Relaxed structures from a DFT study of SiH2OCH3 adsorbed on Si-terminated NbSi2(10-12)

They can include metastable forms and reference structures, such as a clean host or a free molecule. Learned potentials proposed many of the starting structures, and made any amorphous part.

A slab (CH5Nb27OSi61), relaxed in rev-vdW-DF2 with the first 45 atoms held:
95
Lattice="14.3393 0 0 -4.658 10.7008 0 0 0 25" pbc="T T F"
Si 10.837 1.617 6
Si 6.56 2.243 6.037
Si -0.275 5.184 6
Si 9.787 5.81 6.037
Si 2.952 8.751 6
Si -1.325 9.377 6.037
Si 13.782 0.504 6.487
Si 2.67 4.071 6.487
Si 5.897 7.638 6.487
Nb 8.364 0.541 6.881
Si 4.105 1.081 6.863
Nb 11.592 4.108 6.881
Si 7.332 4.648 6.863
Nb 0.479 7.674 6.881
Si 10.559 8.215 6.863
Nb 0.284 2.986 7.313
Nb 3.511 6.553 7.313
Nb 6.738 10.12 7.313
Nb 1.702 0.082 7.744
Nb 4.929 3.648 7.744
Nb 8.156 7.215 7.744
Si 9.119 3.031 7.763
Si -1.993 6.598 7.763
Si 1.234 10.165 7.763
Si 12.238 1.901 8.138
Si 1.126 5.468 8.138
Si 4.353 9.035 8.138
Si 6.803 2.023 8.588
Si 2.526 2.649 8.626
Si 10.03 5.59 8.588
Si 5.753 6.216 8.626
Si -1.082 9.157 8.588
Si 8.981 9.783 8.626
Si 9.748 0.911 9.076
Si -1.364 4.478 9.076
Si 1.863 8.045 9.076
Nb 4.331 0.947 9.47
Si 0.071 1.487 9.451
Nb 7.558 4.514 9.47
Si 3.298 5.054 9.451
Nb 10.785 8.081 9.47
Si 6.525 8.621 9.451
Nb 10.589 3.393 9.901
Nb -0.523 6.96 9.901
Nb 2.704 10.526 9.901
Nb 12.001 0.485 10.334
Si 5.084 3.424 10.321
Nb 0.897 4.062 10.311
Si 8.298 6.982 10.308
Nb 4.115 7.626 10.305
Si -2.787 10.572 10.369
Si 8.225 2.303 10.71
Si 11.461 5.87 10.709
Si 0.333 9.432 10.715
Si 9.261 9.556 11.069
Si 2.751 2.433 11.211
Si 12.843 3.059 11.201
Si 1.714 6.624 11.172
Si 4.955 10.179 11.172
Si 5.944 6.003 11.256
Si 5.711 1.321 11.712
Si 8.929 4.878 11.712
Si -2.205 8.481 11.728
Nb 3.53 4.95 12.047
Nb 0.301 1.347 12.088
Nb 6.807 8.516 12.075
Si 10.424 1.939 12.186
Si -0.662 5.476 12.231
Si 2.581 9.025 12.208
Nb 3.406 0.236 12.447
Nb 6.577 3.769 12.404
Nb 9.763 7.314 12.392
Nb 7.975 0.889 12.867
Si 1.142 3.845 12.918
Nb 11.194 4.452 12.861
Si 4.404 7.401 12.941
Nb 0.061 8.037 12.878
Si 12.208 0.279 12.987
Si 4.2 2.652 13.201
Si 7.41 6.15 13.211
Si 9.493 9.6 13.473
Si 12.772 2.596 13.628
Si 8.907 3.297 13.614
Si 1.748 6.252 13.581
Si -2.225 6.862 13.598
Si 5.011 9.821 13.58
Si 1.087 10.422 13.609
Si 1.57 0.873 14.302
H -1.818 10.558 14.285
O -4.134 10.23 15.04
H 1.791 1.625 15.577
H -2.799 8.845 15.886
C -3.707 9.404 16.159
H 9.819 8.709 16.399
H -3.511 10.077 17.003

A slab (CH5Nb27OSi61), relaxed in rev-vdW-DF2 with the first 45 atoms held:
95
Lattice="14.3393 0 0 -4.658 10.7008 0 0 0 25" pbc="T T F"
Si 10.837 1.617 6
Si 6.56 2.243 6.037
Si -0.275 5.184 6
Si 9.787 5.81 6.037
Si 2.952 8.751 6
Si -1.325 9.377 6.037
Si 13.782 0.504 6.487
Si 2.67 4.071 6.487
Si 5.897 7.638 6.487
Nb 8.364 0.541 6.881
Si 4.105 1.081 6.863
Nb 11.592 4.108 6.881
Si 7.332 4.648 6.863
Nb 0.479 7.674 6.881
Si 10.559 8.215 6.863
Nb 0.284 2.986 7.313
Nb 3.511 6.553 7.313
Nb 6.738 10.12 7.313
Nb 1.702 0.082 7.744
Nb 4.929 3.648 7.744
Nb 8.156 7.215 7.744
Si 9.119 3.031 7.763
Si -1.993 6.598 7.763
Si 1.234 10.165 7.763
Si 12.238 1.901 8.138
Si 1.126 5.468 8.138
Si 4.353 9.035 8.138
Si 6.803 2.023 8.588
Si 2.526 2.649 8.626
Si 10.03 5.59 8.588
Si 5.753 6.216 8.626
Si -1.082 9.157 8.588
Si 8.981 9.783 8.626
Si 9.748 0.911 9.076
Si -1.364 4.478 9.076
Si 1.863 8.045 9.076
Nb 4.331 0.947 9.47
Si 0.071 1.487 9.451
Nb 7.558 4.514 9.47
Si 3.298 5.054 9.451
Nb 10.785 8.081 9.47
Si 6.525 8.621 9.451
Nb 10.589 3.393 9.901
Nb -0.523 6.96 9.901
Nb 2.704 10.526 9.901
Nb 12.006 0.491 10.306
Si 5.076 3.423 10.329
Nb 0.885 4.057 10.303
Si 8.325 6.999 10.326
Nb 4.124 7.624 10.31
Si -2.803 10.559 10.319
Si 8.225 2.293 10.704
Si 11.449 5.87 10.711
Si 0.333 9.436 10.708
Si 2.728 2.428 11.22
Si 12.834 3.064 11.182
Si 5.98 6.002 11.216
Si 1.732 6.629 11.188
Si 9.19 9.559 11.246
Si 4.937 10.197 11.165
Si 5.695 1.323 11.725
Si 8.951 4.856 11.716
Si -2.177 8.462 11.71
Nb 0.306 1.377 12.038
Nb 6.759 8.543 12.011
Nb 3.577 4.951 12.106
Si 10.47 1.892 12.203
Si -0.649 5.467 12.197
Si 2.555 9.038 12.22
Nb 3.344 0.192 12.407
Nb 6.575 3.75 12.414
Nb 9.821 7.331 12.418
Si 12.272 0.235 12.943
Nb 7.964 0.885 12.862
Si 1.16 3.772 12.936
Nb 11.194 4.45 12.871
Si 4.357 7.486 12.911
Nb 0.081 8.011 12.861
Si 4.086 2.578 13.233
Si 7.467 6.303 13.178
Si -3.707 9.759 13.221
Si 12.796 2.592 13.577
Si 8.942 3.259 13.599
Si 1.639 6.119 13.594
Si -2.187 6.853 13.592
Si 5.026 9.853 13.577
Si 1.035 10.409 13.61
H 6.24 3.708 14.331
Si 5.175 4.943 14.267
O 6.55 6.103 14.769
H 4.61 4.793 15.644
H 5.59 7.708 15.724
C 6.488 7.083 15.84
H 7.388 7.709 15.777
H 6.461 6.54 16.793

A slab (CH5Nb27OSi61), relaxed in rev-vdW-DF2 with the first 45 atoms held:
95
Lattice="14.3393 0 0 -4.658 10.7008 0 0 0 25" pbc="T T F"
Si 10.837 1.617 6
Si 6.56 2.243 6.037
Si -0.275 5.184 6
Si 9.787 5.81 6.037
Si 2.952 8.751 6
Si -1.325 9.377 6.037
Si 13.782 0.504 6.487
Si 2.67 4.071 6.487
Si 5.897 7.638 6.487
Nb 8.364 0.541 6.881
Si 4.105 1.081 6.863
Nb 11.592 4.108 6.881
Si 7.332 4.648 6.863
Nb 0.479 7.674 6.881
Si 10.559 8.215 6.863
Nb 0.284 2.986 7.313
Nb 3.511 6.553 7.313
Nb 6.738 10.12 7.313
Nb 1.702 0.082 7.744
Nb 4.929 3.648 7.744
Nb 8.156 7.215 7.744
Si 9.119 3.031 7.763
Si -1.993 6.598 7.763
Si 1.234 10.165 7.763
Si 12.238 1.901 8.138
Si 1.126 5.468 8.138
Si 4.353 9.035 8.138
Si 6.803 2.023 8.588
Si 2.526 2.649 8.626
Si 10.03 5.59 8.588
Si 5.753 6.216 8.626
Si -1.082 9.157 8.588
Si 8.981 9.783 8.626
Si 9.748 0.911 9.076
Si -1.364 4.478 9.076
Si 1.863 8.045 9.076
Nb 4.331 0.947 9.47
Si 0.071 1.487 9.451
Nb 7.558 4.514 9.47
Si 3.298 5.054 9.451
Nb 10.785 8.081 9.47
Si 6.525 8.621 9.451
Nb 10.589 3.393 9.901
Nb -0.523 6.96 9.901
Nb 2.704 10.526 9.901
Nb 12.009 0.492 10.308
Si 5.079 3.424 10.321
Nb 0.891 4.06 10.307
Si 8.315 6.994 10.324
Nb 4.123 7.644 10.33
Si -2.803 10.556 10.325
Si 8.223 2.304 10.7
Si 11.447 5.869 10.715
Si 0.33 9.438 10.712
Si 12.835 3.067 11.178
Si 5.953 5.997 11.247
Si 1.721 6.633 11.185
Si 4.979 10.239 11.153
Si 2.722 2.425 11.253
Si 9.182 9.565 11.26
Si 5.705 1.33 11.713
Si 8.942 4.901 11.694
Si -2.177 8.46 11.712
Nb 0.306 1.38 12.041
Nb 3.529 4.934 12.04
Nb 6.759 8.515 12.034
Si 10.46 1.906 12.187
Si -0.656 5.469 12.213
Si 2.55 9.017 12.217
Nb 3.36 0.204 12.411
Nb 6.585 3.773 12.391
Nb 9.812 7.338 12.409
Si 12.265 0.228 12.94
Nb 7.988 0.899 12.881
Si 1.147 3.784 12.943
Nb 11.185 4.45 12.876
Si 4.38 7.282 12.947
Nb 0.081 8.019 12.869
Si 4.196 2.629 13.208
Si 7.435 6.198 13.203
Si -3.683 9.767 13.214
Si 4.834 9.554 13.539
Si 12.835 2.623 13.572
Si 8.904 3.297 13.617
Si 1.666 6.141 13.58
Si -2.2 6.863 13.607
Si 1.034 10.438 13.608
Si 9.108 0.836 15.26
O 5.014 9.76 15.318
H 10.432 1.474 15.577
H 6.067 8.106 15.991
H 7 9.648 15.966
C 6.027 9.185 16.186
H 8.32 0.881 16.536
H 5.723 9.381 17.221

A slab (CH5Nb27OSi61), relaxed in rev-vdW-DF2 with the first 45 atoms held:
95
Lattice="14.3393 0 0 -4.658 10.7008 0 0 0 25" pbc="T T F"
Si 10.837 1.617 6
Si 6.56 2.243 6.037
Si -0.275 5.184 6
Si 9.787 5.81 6.037
Si 2.952 8.751 6
Si -1.325 9.377 6.037
Si 13.782 0.504 6.487
Si 2.67 4.071 6.487
Si 5.897 7.638 6.487
Nb 8.364 0.541 6.881
Si 4.105 1.081 6.863
Nb 11.592 4.108 6.881
Si 7.332 4.648 6.863
Nb 0.479 7.674 6.881
Si 10.559 8.215 6.863
Nb 0.284 2.986 7.313
Nb 3.511 6.553 7.313
Nb 6.738 10.12 7.313
Nb 1.702 0.082 7.744
Nb 4.929 3.648 7.744
Nb 8.156 7.215 7.744
Si 9.119 3.031 7.763
Si -1.993 6.598 7.763
Si 1.234 10.165 7.763
Si 12.238 1.901 8.138
Si 1.126 5.468 8.138
Si 4.353 9.035 8.138
Si 6.803 2.023 8.588
Si 2.526 2.649 8.626
Si 10.03 5.59 8.588
Si 5.753 6.216 8.626
Si -1.082 9.157 8.588
Si 8.981 9.783 8.626
Si 9.748 0.911 9.076
Si -1.364 4.478 9.076
Si 1.863 8.045 9.076
Nb 4.331 0.947 9.47
Si 0.071 1.487 9.451
Nb 7.558 4.514 9.47
Si 3.298 5.054 9.451
Nb 10.785 8.081 9.47
Si 6.525 8.621 9.451
Nb 10.589 3.393 9.901
Nb -0.523 6.96 9.901
Nb 2.704 10.526 9.901
Nb 12.003 0.492 10.309
Si 5.102 3.442 10.329
Nb 0.889 4.068 10.313
Si 8.32 6.992 10.325
Nb 4.116 7.634 10.309
Si -2.812 10.546 10.308
Si 8.215 2.3 10.73
Si 11.448 5.873 10.708
Si 0.334 9.43 10.706
Si 2.678 2.415 11.195
Si 12.843 3.062 11.17
Si 5.931 5.987 11.226
Si 1.717 6.636 11.181
Si 4.955 10.188 11.161
Si 9.177 9.562 11.267
Si 5.707 1.316 11.67
Si 8.947 4.872 11.725
Si -2.186 8.447 11.713
Nb 0.312 1.373 12.041
Nb 3.523 4.96 12.026
Nb 6.754 8.525 12.038
Si 10.466 1.882 12.169
Si -0.65 5.463 12.216
Si 2.598 9.02 12.222
Nb 3.338 0.201 12.356
Nb 9.815 7.329 12.415
Nb 6.603 3.774 12.46
Si 12.256 0.248 12.948
Nb 7.926 0.906 12.909
Nb 11.211 4.452 12.858
Nb 0.07 8.001 12.865
Si 1.16 3.782 12.957
Si 4.394 7.34 12.958
Si 4.173 2.693 13.138
Si 7.427 6.265 13.135
Si -3.664 9.773 13.208
Si 0.988 10.361 13.531
Si 12.839 2.613 13.571
Si 9.051 3.238 13.634
Si 1.673 6.15 13.578
Si -2.193 6.858 13.609
Si 4.913 9.742 13.565
H 6.431 3.901 14.39
Si 6.506 2.279 14.676
O 4.663 2.247 14.921
H 4.344 4.076 15.917
H 2.999 2.875 15.98
C 4.088 3.009 16.02
H 6.871 2.449 16.119
H 4.489 2.606 16.957

A slab (CH5Nb27OSi61), relaxed in rev-vdW-DF2 with the first 45 atoms held:
95
Lattice="14.3393 0 0 -4.658 10.7008 0 0 0 25" pbc="T T F"
Si 10.837 1.617 6
Si 6.56 2.243 6.037
Si -0.275 5.184 6
Si 9.787 5.81 6.037
Si 2.952 8.751 6
Si -1.325 9.377 6.037
Si 13.782 0.504 6.487
Si 2.67 4.071 6.487
Si 5.897 7.638 6.487
Nb 8.364 0.541 6.881
Si 4.105 1.081 6.863
Nb 11.592 4.108 6.881
Si 7.332 4.648 6.863
Nb 0.479 7.674 6.881
Si 10.559 8.215 6.863
Nb 0.284 2.986 7.313
Nb 3.511 6.553 7.313
Nb 6.738 10.12 7.313
Nb 1.702 0.082 7.744
Nb 4.929 3.648 7.744
Nb 8.156 7.215 7.744
Si 9.119 3.031 7.763
Si -1.993 6.598 7.763
Si 1.234 10.165 7.763
Si 12.238 1.901 8.138
Si 1.126 5.468 8.138
Si 4.353 9.035 8.138
Si 6.803 2.023 8.588
Si 2.526 2.649 8.626
Si 10.03 5.59 8.588
Si 5.753 6.216 8.626
Si -1.082 9.157 8.588
Si 8.981 9.783 8.626
Si 9.748 0.911 9.076
Si -1.364 4.478 9.076
Si 1.863 8.045 9.076
Nb 4.331 0.947 9.47
Si 0.071 1.487 9.451
Nb 7.558 4.514 9.47
Si 3.298 5.054 9.451
Nb 10.785 8.081 9.47
Si 6.525 8.621 9.451
Nb 10.589 3.393 9.901
Nb -0.523 6.96 9.901
Nb 2.704 10.526 9.901
Nb 12.003 0.495 10.3
Si 5.08 3.437 10.319
Nb 0.896 4.064 10.313
Si 8.309 6.986 10.318
Nb 4.123 7.618 10.309
Si -2.794 10.559 10.332
Si 8.228 2.313 10.695
Si 11.442 5.875 10.703
Si 0.321 9.414 10.748
Si 2.734 2.418 11.243
Si 12.838 3.068 11.177
Si 1.716 6.644 11.198
Si 9.168 9.549 11.191
Si 4.963 10.196 11.165
Si 5.96 5.997 11.252
Si 5.705 1.357 11.694
Si 8.93 4.897 11.707
Si -2.183 8.476 11.732
Nb 0.297 1.378 12.032
Nb 3.538 4.953 12.038
Nb 6.769 8.513 12.034
Si 10.485 1.895 12.204
Si -0.629 5.446 12.197
Si 2.62 8.993 12.2
Nb 6.586 3.773 12.413
Nb 9.805 7.34 12.405
Nb 3.34 0.215 12.489
Nb 8.018 0.916 12.828
Nb 11.19 4.438 12.849
Si 12.287 0.21 12.936
Si 1.168 3.757 12.953
Si 4.418 7.361 12.954
Nb 0.07 8.01 12.969
Si 4.189 2.681 13.209
Si 7.421 6.203 13.22
Si -3.841 9.779 13.201
Si -2.226 6.777 13.527
Si 1.188 10.479 13.503
Si 12.77 2.57 13.572
Si 8.932 3.292 13.589
Si 1.697 6.117 13.583
Si 4.965 9.761 13.562
H -1.912 10.512 14.346
Si -0.479 10.378 15.036
O -0.296 8.694 15.242
H -1.776 7.639 16.281
H 3.973 0.299 16.378
H -0.096 7.025 16.432
C -0.718 7.928 16.385
H -0.579 8.528 17.297
